Relaxed structures from a DFT study of a Si dangling bond (backed by three O) near the interface of SiO2 on Si0.75Ge0.25(110) strained to Si

They can include metastable forms and reference structures, such as a clean host or a free molecule. Learned potentials proposed many of the starting structures, and made any amorphous part.

A reaction's end (Ge24H7O74Si128, net moment 1 μB), relaxed in r2SCAN:
233
Lattice="10.8886 0 0 0 11.5491 0 -0.1192 0.8476 31.2664" pbc="T T T"
Si 1.516 0.346 0.636
Si 1.514 4.108 0.551
Si 7.976 6.103 0.627
Si 1.449 7.923 0.648
Si 7.942 2.169 0.669
Si 2.848 6.06 0.681
Si 2.73 9.894 0.709
Si 2.918 2.226 0.784
Si 6.698 4.153 0.838
Si 6.72 8.055 0.826
Si 8.071 9.969 0.807
Si 6.623 0.236 0.88
Si 0.012 0.315 2.51
Si 9.504 2.214 2.477
Si 0.024 4.133 2.459
Si 9.501 6.038 2.463
Ge 0.016 7.967 2.574
Si 9.541 9.939 2.618
Si 4.028 6.07 2.708
Si 3.986 9.919 2.7
Si 5.338 0.267 2.8
Si 4.053 2.209 2.8
Ge 5.411 4.149 2.81
Ge 5.4 8.016 2.78
Si 1.242 0.283 4.546
Si 8.16 2.207 4.476
Si 1.287 4.175 4.493
Si 8.204 6.058 4.493
Si 6.785 0.301 4.624
Si 2.671 6.061 4.604
Si 1.298 7.956 4.613
Ge 2.644 9.912 4.641
Ge 8.185 9.916 4.6
Ge 2.613 2.216 4.651
Si 6.859 4.146 4.662
Si 6.825 7.959 4.662
Si 10.851 0.256 6.511
Ge 9.467 2.181 6.486
Ge -0.021 4.163 6.496
Si 4.081 6.054 6.506
Si 9.495 6.099 6.467
Si 5.457 0.267 6.565
Ge 4.076 2.218 6.595
Si 5.47 4.155 6.557
Si 5.435 7.981 6.565
Si 10.861 7.99 6.553
Si 4.082 9.907 6.565
Si 9.511 9.9 6.58
Ge 8.122 6.069 8.425
Ge 1.344 0.275 8.473
Si 6.789 0.273 8.494
Si 2.7 2.228 8.534
Si 8.124 2.197 8.471
Si 1.333 4.115 8.481
Si 6.773 4.11 8.495
Ge 2.716 6.058 8.473
Si 1.336 8.003 8.479
Si 6.748 8.013 8.522
Si 2.737 9.881 8.503
Si 8.145 9.906 8.498
Si 9.487 2.192 10.395
Si -0.014 4.091 10.41
Si 4.074 6.09 10.43
Ge 9.541 6.067 10.402
Si 0.015 8.023 10.434
Si 9.511 9.905 10.415
Si -0.036 11.824 10.439
Ge 5.403 11.82 10.448
Si 4.01 2.207 10.469
Ge 5.415 4.13 10.461
Si 5.428 7.992 10.477
Si 4.033 9.867 10.471
Si 8.13 2.194 12.322
Si 2.676 2.19 12.398
Si 1.317 4.104 12.353
Si 6.78 4.096 12.415
Ge 2.675 6.067 12.352
Ge 8.133 6.055 12.39
Si 1.305 8.021 12.411
Si 6.743 7.995 12.434
Si 2.705 9.902 12.42
Ge 8.16 9.901 12.389
Si 1.342 11.807 12.361
Si 6.773 11.836 12.404
Si 4.054 2.171 14.308
Ge 9.517 2.216 14.252
Si 5.423 4.072 14.335
Si 0.005 4.151 14.298
Ge 4.098 6.066 14.331
Si 9.526 6.063 14.316
Si 5.416 11.825 14.326
Si -0.032 7.98 14.359
Si 5.425 8.033 14.394
Si 4.029 9.919 14.391
Si 9.483 9.866 14.379
Ge 0.014 11.781 14.351
Si 1.452 4.095 16.155
Ge 8.075 6.051 16.209
Si 2.775 2.165 16.266
Ge 8.199 2.19 16.269
Si 6.736 4.088 16.273
Si 2.722 6.032 16.261
Si 8.078 9.908 16.268
Si 1.352 11.845 16.339
Si 6.752 11.825 16.26
Ge 1.3 7.97 16.369
Si 6.691 8.018 16.388
Si 2.708 9.919 16.38
Si 0.184 4.189 18.073
Si 9.511 5.933 18.069
Si 4.108 2.175 18.221
Si 9.664 2.317 18.177
Si 5.434 4.105 18.244
Si 4.027 5.989 18.197
Si 9.408 9.969 18.181
Si 5.451 11.793 18.22
Si 10.658 7.969 18.26
Si -0.032 11.806 18.268
Si 5.286 7.94 18.361
Si 4.001 9.968 18.382
H 3.181 2.163 19.393
O 8.61 2.737 19.375
O 8.601 5.489 19.38
O 1.043 4.333 19.49
O 3.084 6.009 19.547
O 6.433 11.729 19.541
O 6.377 4.105 19.606
O 8.532 10.114 19.574
O 0.857 11.58 19.637
O 6.091 7.655 19.791
O 3.125 10.26 19.762
Si 7.957 4.109 19.944
Si 1.909 5.343 20.424
Si 0.272 7.92 20.54
Si 7.422 10.861 20.479
Si 1.775 10.64 20.59
O 1.003 6.542 21.02
O 1.075 9.248 21.015
H 9.838 7.957 21.191
Si 6.109 8.174 21.319
O 6.645 9.699 21.295
O 8.27 4.079 21.504
O 8.067 11.896 21.534
O 2.53 4.518 21.652
O 4.631 8.21 22.001
O 1.983 11.454 21.96
O 6.984 7.179 22.275
O 3.108 2.105 22.576
O 4.973 3.971 22.578
Si 3.374 3.692 22.723
O 6.587 1.971 23.049
Si 8.741 4.564 22.95
O 9.191 6.127 22.999
Si 7.698 0.801 23.05
Si 2.106 0.979 23.159
O 9.991 3.698 23.463
Si 8.102 7.239 23.465
O 0.73 1.676 23.648
Si 6.095 3.394 23.613
Si 4.456 8.328 23.608
O 8.433 8.823 23.634
O 9.053 1.254 23.772
O 7.391 4.337 23.839
O 7.048 11.088 23.774
O 3.232 9.291 23.993
Si 10.225 2.265 24.185
O 2.927 4.067 24.247
O 4.089 6.857 24.208
O 5.841 8.869 24.26
Si 7.253 9.659 24.428
O 2.725 11.792 24.469
H 0.382 9.241 24.739
O 0.802 10.101 24.797
O 7.815 6.805 25.026
Si 2.399 10.282 24.966
O 5.329 3.309 25.053
Si 3.873 3.828 25.546
Si 3.57 6.713 25.739
O 10.142 2.514 25.797
O 1.972 6.997 25.84
H 5.866 1.309 25.937
O 7.681 9.757 25.98
O 6.769 1.003 26.055
O 10.268 7.159 26.113
O 9.085 4.864 26.326
O 3.949 5.25 26.317
Si 8.801 6.455 26.264
O 3.273 2.69 26.507
O 2.84 10.042 26.515
O 4.339 7.848 26.577
H 7.143 1.599 26.716
Si 0.779 7.067 26.927
Si 9.499 3.435 26.957
O 5.309 10.279 27.1
Si 4.051 9.285 27.27
Si 6.871 9.921 27.379
O 8.125 7.01 27.62
O 8.165 2.806 27.661
O 1.409 1.337 27.797
Si 2.678 2.314 27.947
O 0.879 5.798 27.898
O 0.958 8.347 27.885
O 10.51 3.601 28.211
O 7.517 11.052 28.367
O 9.901 12.128 28.57
O 2.208 3.673 28.703
O 9.66 9.525 28.723
O 3.773 1.523 28.841
Si 0.817 4.492 28.823
O 3.865 8.893 28.836
Si 7.497 3.362 29.038
O 7.455 4.955 28.975
Si 7.428 6.557 28.999
Si 0.575 12.172 28.975
O 5.968 2.864 29.097
O 5.89 7.07 29.093
Si 0.331 9.234 29.062
O 1.116 10.651 29.138
Si 8.939 10.936 29.094
Si 4.767 7.98 29.836
Si 4.825 2.088 29.927
O 8.344 2.896 30.348
O 8.313 7.039 30.282
O 0.712 1.381 30.401
O 0.566 4.879 30.373
O 0.452 8.555 30.524
O 3.768 7.002 30.656
O 8.845 11.015 30.701
O 5.527 0.926 30.802
O 5.543 8.998 30.825
H 3.563 10.753 30.841
O 4.014 3.076 30.921
H 5.6 5.035 30.991

A reaction's end (Ge24H7O74Si128, net moment 1 μB), relaxed in r2SCAN:
233
Lattice="10.8886 0 0 0 11.5491 0 -0.1192 0.8476 31.2664" pbc="T T T"
Si 1.497 0.318 0.624
Si 1.511 4.091 0.554
Si 7.968 6.087 0.641
Si 7.941 2.162 0.671
Si 2.866 6.026 0.699
Si 1.475 7.893 0.652
Si 2.732 9.879 0.708
Si 2.902 2.198 0.78
Si 6.691 4.137 0.849
Si 6.705 8.039 0.842
Si 8.081 9.931 0.805
Si 6.638 0.212 0.855
Si 0.006 0.297 2.51
Si 9.502 2.199 2.479
Si 0.019 4.119 2.46
Si 9.498 6.026 2.47
Ge 0.021 7.95 2.569
Si 9.54 9.92 2.625
Si 4.03 6.047 2.728
Si 3.988 9.905 2.699
Si 5.351 0.244 2.784
Si 4.05 2.179 2.792
Ge 5.404 4.123 2.818
Ge 5.394 7.996 2.797
Si 1.239 0.268 4.546
Si 8.16 2.191 4.478
Si 1.286 4.158 4.493
Si 8.201 6.043 4.497
Si 6.785 0.286 4.62
Ge 2.614 2.196 4.648
Si 2.666 6.045 4.614
Si 1.298 7.942 4.612
Ge 2.643 9.9 4.64
Ge 8.185 9.901 4.606
Si 6.857 4.127 4.665
Si 6.824 7.945 4.673
Si 10.85 0.243 6.512
Ge 9.466 2.168 6.488
Ge -0.022 4.148 6.496
Si 4.079 6.041 6.512
Si 9.495 6.086 6.468
Si 5.455 0.255 6.561
Ge 4.074 2.206 6.594
Si 5.468 4.142 6.559
Si 5.432 7.97 6.572
Si 10.86 7.978 6.551
Si 4.079 9.896 6.566
Si 9.51 9.888 6.583
Ge 8.12 6.06 8.424
Ge 1.342 0.266 8.474
Si 6.787 0.264 8.491
Si 2.699 2.219 8.534
Si 8.121 2.188 8.471
Si 1.332 4.105 8.48
Si 6.771 4.1 8.497
Ge 2.714 6.049 8.479
Si 1.335 7.994 8.478
Si 6.746 8.004 8.526
Si 2.735 9.872 8.503
Si 8.142 9.896 8.499
Si 9.485 2.186 10.394
Si -0.016 4.085 10.408
Si 4.073 6.084 10.435
Ge 9.539 6.061 10.398
Si 0.013 8.017 10.432
Si 9.51 9.899 10.415
Si -0.038 11.819 10.439
Ge 5.401 11.814 10.446
Si 4.008 2.2 10.468
Ge 5.413 4.123 10.463
Si 5.426 7.986 10.48
Si 4.031 9.862 10.471
Si 8.129 2.191 12.321
Si 1.314 4.101 12.349
Si 2.674 2.187 12.397
Si 6.778 4.094 12.418
Ge 2.672 6.064 12.357
Ge 8.13 6.053 12.383
Si 1.303 8.019 12.408
Si 6.74 7.992 12.437
Si 2.702 9.899 12.419
Ge 8.159 9.898 12.387
Si 1.339 11.805 12.361
Si 6.772 11.833 12.401
Si 4.051 2.172 14.306
Ge 9.515 2.217 14.251
Si 5.421 4.073 14.338
Si 0.003 4.152 14.293
Ge 4.096 6.067 14.336
Si 9.524 6.065 14.305
Si 5.412 11.825 14.32
Si -0.032 7.981 14.356
Si 5.42 8.034 14.396
Si 4.025 9.92 14.39
Si 9.481 9.866 14.377
Ge 0.011 11.781 14.351
Si 1.453 4.1 16.148
Ge 8.066 6.057 16.189
Si 2.775 2.169 16.266
Ge 8.191 2.192 16.265
Si 6.732 4.092 16.279
Si 2.726 6.035 16.271
Si 8.071 9.909 16.261
Si 1.349 11.85 16.34
Si 6.745 11.827 16.253
Ge 1.305 7.974 16.363
Si 6.681 8.021 16.394
Si 2.708 9.925 16.382
Si 9.509 5.946 18.039
Si 0.173 4.195 18.054
Si 4.107 2.184 18.222
Si 9.656 2.324 18.169
Si 4.024 5.991 18.217
Si 10.659 7.976 18.245
Si 9.406 9.972 18.167
Si 5.447 11.802 18.214
Si 5.439 4.113 18.258
Si -0.04 11.813 18.265
Si 5.279 7.948 18.377
Si 3.995 9.979 18.392
O 8.581 5.513 19.337
H 3.179 2.167 19.393
O 8.608 2.753 19.368
O 1.024 4.34 19.474
O 6.442 11.748 19.527
O 6.38 4.112 19.623
O 3.082 5.992 19.569
O 8.523 10.104 19.559
O 0.843 11.587 19.638
O 6.09 7.68 19.809
O 3.118 10.283 19.77
Si 7.967 4.134 19.932
Si 1.883 5.337 20.424
Si 0.258 7.926 20.528
Si 7.429 10.874 20.46
Si 1.76 10.649 20.593
O 0.98 6.543 21.008
O 1.068 9.248 21.003
H 9.821 7.97 21.172
Si 6.101 8.213 21.333
O 6.642 9.737 21.3
O 8.344 4.138 21.477
O 8.101 11.909 21.501
O 2.461 4.495 21.661
O 4.62 8.25 22.005
O 1.942 11.455 21.972
O 6.978 7.242 22.309
O 4.927 3.985 22.529
O 3.101 2.09 22.582
Si 3.338 3.683 22.718
Si 8.726 4.641 22.941
Si 7.711 0.856 22.993
O 6.644 2.063 22.961
O 9.191 6.201 23.021
Si 2.079 0.982 23.169
O 9.933 3.747 23.511
Si 8.092 7.302 23.503
O 0.716 1.728 23.637
Si 6.073 3.449 23.556
Si 4.438 8.358 23.613
O 7.318 4.472 23.748
O 8.401 8.894 23.688
O 9.059 1.266 23.763
O 7.005 11.189 23.751
O 3.184 9.285 23.991
Si 10.212 2.303 24.19
O 2.914 4.059 24.246
O 4.122 6.875 24.208
O 5.803 8.956 24.264
Si 7.209 9.756 24.421
O 2.669 11.786 24.484
H 0.363 9.215 24.847
O 0.778 10.079 24.876
O 5.327 3.307 24.997
Si 2.38 10.273 24.994
O 7.818 6.857 25.06
H 7.654 2.67 25.326
Si 3.879 3.801 25.532
Si 3.596 6.692 25.734
O 10.151 2.527 25.809
O 1.991 6.956 25.821
O 7.569 9.984 25.978
O 10.286 7.153 26.121
O 3.979 5.227 26.299
Si 8.805 6.483 26.29
O 9.057 4.882 26.355
O 6.494 0.841 26.543
O 3.256 2.681 26.498
O 2.88 10.027 26.522
O 4.348 7.821 26.594
H 7.057 1.55 26.887
Si 0.808 7.034 26.916
Si 9.481 3.444 26.964
Si 6.74 10.887 27.052
Si 4.055 9.242 27.31
O 5.326 10.192 27.269
O 8.14 7.058 27.643
O 8.151 2.791 27.672
O 1.392 1.307 27.796
Si 2.668 2.284 27.935
O 0.887 5.76 27.881
O 1.023 8.307 27.874
O 10.484 3.593 28.226
O 7.499 10.871 28.478
O 9.883 12.025 28.557
O 2.191 3.633 28.707
O 9.705 9.422 28.718
O 3.769 1.504 28.833
Si 0.812 4.468 28.824
O 7.431 4.97 28.942
O 3.811 8.836 28.866
Si 7.482 3.378 29.044
Si 7.438 6.572 29.006
Si 0.559 12.123 28.964
O 5.958 2.871 29.11
O 5.92 7.136 29.092
Si 0.382 9.178 29.056
O 1.133 10.614 29.132
Si 8.957 10.805 29.108
Si 4.815 2.076 29.921
Si 4.758 7.97 29.862
O 8.342 2.925 30.347
O 8.324 7.012 30.303
O 0.677 1.334 30.393
O 0.57 4.873 30.372
O 0.509 8.5 30.515
O 3.802 6.95 30.684
O 8.895 10.897 30.717
O 5.531 0.913 30.784
H 3.563 10.752 30.839
O 4.001 3.053 30.921
O 5.506 8.999 30.861
H 5.606 5.016 30.991

A reaction's end (Ge24H7O74Si128, net moment 1 μB), relaxed in HSE06:
233
Lattice="10.8886 0 0 0 11.5491 0 -0.1192 0.8476 31.2664" pbc="T T T"
Si 1.516 4.104 0.561
Si 7.973 6.102 0.638
Si 1.521 0.34 0.661
Si 7.943 2.173 0.689
Si 2.85 6.058 0.69
Si 1.455 7.921 0.665
Si 2.733 9.891 0.736
Si 2.919 2.223 0.802
Si 6.715 8.052 0.839
Si 8.06 9.968 0.816
Si 6.62 0.241 0.894
Si 6.699 4.153 0.856
Si 0.008 0.314 2.524
Si 9.505 2.214 2.493
Si 0.021 4.134 2.466
Si 9.498 6.035 2.472
Ge 0.012 7.965 2.585
Si 9.539 9.94 2.623
Si 4.026 6.067 2.719
Si 3.988 9.919 2.72
Si 5.338 0.265 2.814
Si 4.058 2.207 2.813
Ge 5.413 4.149 2.828
Ge 5.397 8.012 2.795
Si 8.16 2.206 4.484
Si 1.285 4.177 4.497
Si 8.206 6.057 4.499
Si 1.238 0.281 4.556
Si 6.786 0.302 4.634
Si 2.67 6.061 4.61
Si 1.298 7.954 4.622
Ge 8.186 9.916 4.606
Ge 2.609 2.215 4.657
Si 6.864 4.146 4.676
Si 6.828 7.956 4.673
Ge 2.642 9.912 4.656
Si 10.85 0.253 6.517
Ge 9.467 2.179 6.491
Ge -0.021 4.163 6.5
Si 4.083 6.053 6.507
Si 9.497 6.102 6.469
Si 5.459 0.266 6.571
Ge 4.078 2.219 6.598
Si 5.471 4.156 6.563
Si 5.436 7.981 6.571
Si 10.862 7.99 6.558
Si 4.086 9.907 6.574
Si 9.512 9.899 6.584
Ge 8.122 6.071 8.424
Ge 1.347 0.274 8.475
Si 6.791 0.273 8.496
Si 2.701 2.23 8.536
Si 8.123 2.197 8.473
Si 1.335 4.115 8.482
Si 6.774 4.109 8.497
Ge 2.717 6.059 8.473
Si 1.337 8.006 8.479
Si 6.747 8.016 8.525
Si 2.74 9.88 8.506
Si 8.145 9.906 8.498
Si 9.488 2.192 10.392
Si -0.013 4.09 10.408
Si 4.077 6.094 10.428
Ge 9.545 6.069 10.398
Si 0.018 8.028 10.431
Si 9.512 9.906 10.412
Si -0.036 11.825 10.437
Ge 5.402 11.82 10.447
Si 4.009 2.208 10.467
Ge 5.414 4.13 10.46
Si 5.43 7.993 10.477
Si 4.035 9.865 10.472
Si 8.131 2.195 12.314
Si 1.318 4.104 12.346
Ge 2.674 6.071 12.347
Si 2.675 2.19 12.392
Si 6.782 4.096 12.41
Ge 8.135 6.057 12.383
Si 1.305 8.027 12.404
Si 6.743 7.996 12.432
Si 2.707 9.903 12.415
Ge 8.162 9.903 12.385
Si 1.344 11.807 12.353
Si 6.775 11.839 12.401
Ge 9.523 2.218 14.24
Si 4.055 2.171 14.294
Si 5.422 4.072 14.322
Si 0.009 4.155 14.288
Ge 4.101 6.069 14.324
Si 9.532 6.066 14.305
Si -0.029 7.983 14.35
Ge 0.017 11.78 14.341
Si 5.416 11.827 14.318
Si 5.426 8.038 14.389
Si 4.03 9.921 14.383
Si 9.484 9.865 14.374
Si 1.46 4.096 16.14
Ge 8.072 6.056 16.19
Si 6.753 11.825 16.247
Si 2.781 2.167 16.25
Ge 8.201 2.191 16.255
Si 6.74 4.088 16.251
Si 2.724 6.034 16.254
Si 8.076 9.91 16.258
Si 1.359 11.848 16.324
Ge 1.3 7.972 16.36
Si 6.689 8.023 16.384
Si 2.709 9.921 16.367
Si 9.512 5.932 18.047
Si 0.189 4.194 18.053
Si 4.118 2.176 18.198
Si 9.673 2.321 18.157
Si 5.446 4.101 18.218
Si 4.036 5.981 18.186
Si 10.649 7.973 18.243
Si 9.408 9.978 18.168
Si -0.026 11.811 18.247
Si 5.453 11.792 18.205
Si 5.278 7.942 18.356
Si 3.998 9.974 18.369
H 3.193 2.171 19.369
O 8.631 2.736 19.361
O 8.607 5.483 19.353
O 1.043 4.339 19.469
O 3.104 5.976 19.538
O 6.427 11.721 19.527
O 6.392 4.093 19.573
O 8.54 10.137 19.561
O 0.858 11.588 19.616
O 3.123 10.28 19.744
O 6.076 7.664 19.788
Si 7.968 4.105 19.92
Si 1.912 5.338 20.407
Si 0.278 7.922 20.519
Si 7.422 10.866 20.467
Si 1.771 10.65 20.569
O 1.02 6.55 20.986
O 1.08 9.252 20.978
H 9.854 7.954 21.186
Si 6.11 8.18 21.315
O 6.656 9.697 21.278
O 8.274 4.083 21.479
O 8.052 11.9 21.529
O 2.506 4.513 21.647
O 1.955 11.453 21.948
O 4.639 8.223 22.005
O 6.984 7.188 22.272
O 3.068 2.101 22.561
O 4.945 3.947 22.561
Si 3.347 3.681 22.713
Si 8.719 4.562 22.932
Si 7.684 0.795 23.046
O 6.574 1.964 23.047
O 9.176 6.121 22.989
Si 2.073 0.975 23.148
O 9.956 3.69 23.463
Si 8.098 7.236 23.465
O 0.699 1.671 23.642
Si 6.072 3.387 23.594
Si 4.462 8.336 23.609
O 8.434 8.816 23.636
O 9.033 1.247 23.775
O 7.358 4.344 23.8
O 7.042 11.079 23.767
O 3.252 9.312 23.991
Si 10.199 2.261 24.186
O 2.913 4.058 24.238
O 4.071 6.873 24.205
O 5.851 8.856 24.263
Si 7.257 9.655 24.425
O 2.699 11.797 24.457
H 0.418 9.208 24.729
O 0.816 10.073 24.809
O 5.312 3.306 25.035
O 7.827 6.801 25.027
Si 2.409 10.287 24.966
Si 3.861 3.826 25.533
Si 3.561 6.716 25.735
O 10.123 2.514 25.796
O 1.964 6.993 25.851
H 5.868 1.367 25.962
O 7.686 9.762 25.972
O 6.753 1.018 26.072
O 10.267 7.141 26.138
O 9.068 4.857 26.333
O 3.944 5.25 26.295
Si 8.797 6.447 26.273
O 3.264 2.698 26.505
O 2.865 10.052 26.51
O 4.331 7.843 26.578
H 7.164 1.59 26.728
Si 0.779 7.067 26.944
Si 9.497 3.436 26.964
O 5.328 10.261 27.113
Si 4.062 9.281 27.271
Si 6.89 9.915 27.378
O 8.114 6.999 27.626
O 8.176 2.807 27.689
O 1.423 1.335 27.825
O 0.893 5.811 27.926
O 0.959 8.351 27.892
Si 2.686 2.321 27.951
O 10.524 3.614 28.199
O 7.541 11.045 28.357
O 9.919 12.12 28.598
O 2.214 3.678 28.701
O 9.674 9.523 28.748
O 3.795 1.545 28.837
Si 0.826 4.495 28.83
O 3.878 8.889 28.836
O 7.459 4.957 28.995
Si 7.426 6.555 29.011
Si 0.591 12.165 28.999
O 5.983 2.872 29.132
Si 7.509 3.367 29.063
O 5.89 7.066 29.107
Si 0.344 9.233 29.077
Si 8.949 10.931 29.107
O 1.13 10.647 29.154
Si 4.769 7.977 29.845
Si 4.829 2.099 29.942
O 8.307 7.037 30.296
O 0.726 1.364 30.426
O 8.352 2.91 30.374
O 0.578 4.864 30.383
O 0.471 8.556 30.536
O 3.765 7.008 30.666
O 8.821 11.008 30.707
O 5.52 0.937 30.822
O 5.543 8.989 30.837
O 4.004 3.075 30.932
H 3.568 10.753 30.871
H 5.598 5.03 31.012

A reaction's end (Ge24H7O74Si128, net moment 1 μB), relaxed in HSE06:
233
Lattice="10.8886 0 0 0 11.5491 0 -0.1192 0.8476 31.2664" pbc="T T T"
Si 1.516 4.107 0.554
Si 1.503 0.329 0.651
Si 7.95 2.169 0.676
Si 2.873 6.046 0.692
Si 7.977 6.104 0.657
Si 1.478 7.909 0.677
Si 2.736 9.891 0.734
Si 2.904 2.215 0.79
Si 8.068 9.946 0.818
Si 6.635 0.233 0.869
Si 6.706 4.149 0.854
Si 6.707 8.047 0.867
Si 0.009 0.311 2.527
Si 9.509 2.213 2.485
Si 0.025 4.133 2.463
Si 9.503 6.035 2.483
Ge 0.021 7.963 2.588
Si 9.543 9.936 2.626
Si 4.034 6.053 2.725
Si 3.99 9.917 2.719
Si 5.348 0.257 2.795
Si 4.055 2.193 2.799
Ge 5.417 4.134 2.825
Ge 5.391 8.005 2.815
Si 8.165 2.202 4.48
Si 1.288 4.171 4.494
Si 8.206 6.053 4.505
Si 1.24 0.279 4.557
Si 6.788 0.299 4.624
Si 2.671 6.054 4.611
Si 1.304 7.951 4.625
Ge 8.188 9.913 4.608
Ge 2.615 2.209 4.653
Si 6.866 4.138 4.675
Si 6.83 7.953 4.683
Ge 2.645 9.912 4.657
Si 10.852 0.251 6.518
Ge 9.468 2.176 6.49
Ge -0.019 4.158 6.498
Si 4.085 6.05 6.507
Si 9.5 6.097 6.471
Si 5.462 0.265 6.565
Ge 4.08 2.216 6.596
Si 5.474 4.153 6.562
Si -0.024 7.987 6.558
Si 5.437 7.978 6.577
Si 4.088 9.906 6.574
Si 9.515 9.896 6.585
Ge 8.123 6.069 8.425
Ge 1.348 0.272 8.475
Si 6.793 0.271 8.491
Si 2.703 2.228 8.534
Si 8.124 2.196 8.472
Si 1.337 4.112 8.481
Si 6.775 4.108 8.496
Ge 2.718 6.057 8.473
Si 1.34 8.004 8.479
Si 6.749 8.014 8.528
Si 2.742 9.879 8.506
Si 8.146 9.904 8.498
Si 9.489 2.192 10.392
Si -0.012 4.089 10.405
Si 4.078 6.093 10.428
Ge 9.547 6.068 10.397
Si 0.019 8.028 10.43
Si 9.514 9.905 10.411
Si -0.036 11.825 10.436
Ge 5.404 11.819 10.443
Si 4.01 2.207 10.465
Ge 5.415 4.13 10.458
Si 5.43 7.993 10.48
Si 4.036 9.865 10.472
Si 8.132 2.196 12.315
Si 1.318 4.105 12.344
Ge 2.674 6.071 12.348
Si 2.675 2.19 12.389
Si 6.783 4.097 12.408
Ge 8.135 6.058 12.381
Si 1.306 8.028 12.403
Si 6.744 7.997 12.433
Si 2.707 9.904 12.415
Ge 8.162 9.903 12.383
Si 1.344 11.808 12.352
Si 6.776 11.84 12.398
Ge 9.522 2.22 14.244
Si 4.055 2.174 14.291
Si 5.421 4.074 14.318
Si 0.009 4.157 14.286
Ge 4.101 6.072 14.324
Si 9.532 6.069 14.302
Si -0.028 7.985 14.348
Ge 0.017 11.782 14.341
Si 5.416 11.829 14.314
Si 5.425 8.041 14.39
Si 4.03 9.924 14.383
Si 9.484 9.867 14.372
Si 1.461 4.101 16.136
Si 2.781 2.17 16.247
Si 6.737 4.091 16.247
Ge 8.069 6.059 16.184
Si 6.75 11.828 16.243
Ge 8.197 2.194 16.259
Si 2.727 6.038 16.256
Si 8.074 9.913 16.253
Si 1.359 11.852 16.323
Ge 1.303 7.976 16.357
Si 6.686 8.026 16.385
Si 2.711 9.925 16.369
Si 0.186 4.199 18.045
Si 9.511 5.939 18.036
Si 4.116 2.181 18.195
Si 9.67 2.329 18.162
Si 5.446 4.106 18.214
Si 4.036 5.986 18.191
Si 10.649 7.976 18.236
Si 9.41 9.982 18.159
Si -0.028 11.817 18.244
Si 5.449 11.797 18.2
Si 5.28 7.947 18.363
Si 3.996 9.978 18.375
O 8.606 5.496 19.345
H 3.192 2.176 19.366
O 8.644 2.752 19.379
O 1.038 4.344 19.461
O 3.105 5.973 19.544
O 6.432 11.733 19.518
O 6.395 4.097 19.565
O 8.54 10.14 19.552
O 0.854 11.592 19.613
O 3.121 10.286 19.748
O 6.086 7.676 19.793
Si 7.969 4.122 19.921
Si 1.905 5.337 20.405
Si 0.273 7.923 20.512
Si 7.428 10.877 20.454
Si 1.763 10.652 20.569
O 1.014 6.551 20.981
O 1.072 9.253 20.971
H 9.848 7.952 21.179
Si 6.12 8.197 21.318
O 6.661 9.717 21.276
O 8.258 4.126 21.483
O 8.069 11.918 21.508
O 2.486 4.506 21.646
O 4.647 8.229 22.004
O 1.933 11.451 21.952
O 7.002 7.224 22.285
O 3.05 2.094 22.561
O 4.925 3.954 22.553
Si 3.33 3.675 22.712
Si 8.701 4.591 22.941
Si 7.677 0.824 23.011
O 6.589 2.006 23.021
O 9.176 6.144 23.015
Si 2.054 0.971 23.154
O 9.928 3.696 23.458
Si 8.107 7.273 23.486
O 0.677 1.672 23.642
Si 6.054 3.409 23.592
Si 4.465 8.34 23.609
O 8.435 8.86 23.66
O 6.996 11.124 23.731
O 9.007 1.252 23.797
O 7.335 4.379 23.805
O 3.248 9.308 23.983
Si 10.182 2.272 24.185
O 2.897 4.047 24.236
O 4.096 6.874 24.208
O 5.85 8.882 24.259
Si 7.242 9.705 24.405
O 2.672 11.787 24.461
H 0.421 9.178 24.819
O 0.818 10.048 24.844
O 5.3 3.302 25.028
Si 2.411 10.273 24.976
O 7.844 6.854 25.052
Si 3.845 3.801 25.531
Si 3.575 6.707 25.735
O 10.099 2.535 25.794
O 1.979 6.996 25.837
O 7.616 9.948 25.953
O 10.287 7.181 26.147
O 3.917 5.231 26.291
Si 8.813 6.496 26.298
O 6.631 0.838 26.445
O 9.093 4.902 26.353
O 3.216 2.688 26.497
O 2.904 10.033 26.506
H 6.382 5.157 26.601
O 4.355 7.823 26.588
H 7.137 1.554 26.849
Si 0.805 7.058 26.94
Si 9.485 3.463 26.964
Si 6.793 10.891 26.994
O 5.357 10.225 27.179
Si 4.098 9.262 27.28
O 8.141 2.834 27.662
O 8.148 7.058 27.656
O 1.398 1.311 27.837
Si 2.665 2.298 27.948
O 0.889 5.774 27.889
O 1.027 8.315 27.914
O 10.496 3.602 28.217
O 7.514 10.874 28.437
O 9.889 12.032 28.584
O 2.191 3.648 28.714
O 9.711 9.434 28.741
O 3.792 1.542 28.829
Si 0.815 4.482 28.827
O 3.887 8.884 28.844
O 7.49 4.986 29.016
Si 7.46 6.587 29.03
Si 0.56 12.128 28.999
O 5.966 2.914 29.126
Si 7.497 3.393 29.057
O 5.938 7.133 29.111
Si 0.382 9.191 29.087
Si 8.952 10.813 29.111
O 1.134 10.622 29.165
Si 4.824 2.111 29.929
Si 4.781 7.991 29.86
O 8.332 7.054 30.324
O 0.674 1.332 30.428
O 8.344 2.905 30.354
O 0.576 4.881 30.375
O 0.505 8.521 30.548
O 3.79 6.995 30.667
O 8.848 10.906 30.713
O 5.539 0.95 30.792
O 3.997 3.072 30.929
O 5.526 9 30.875
H 3.572 10.761 30.87
H 5.607 5.034 31.01
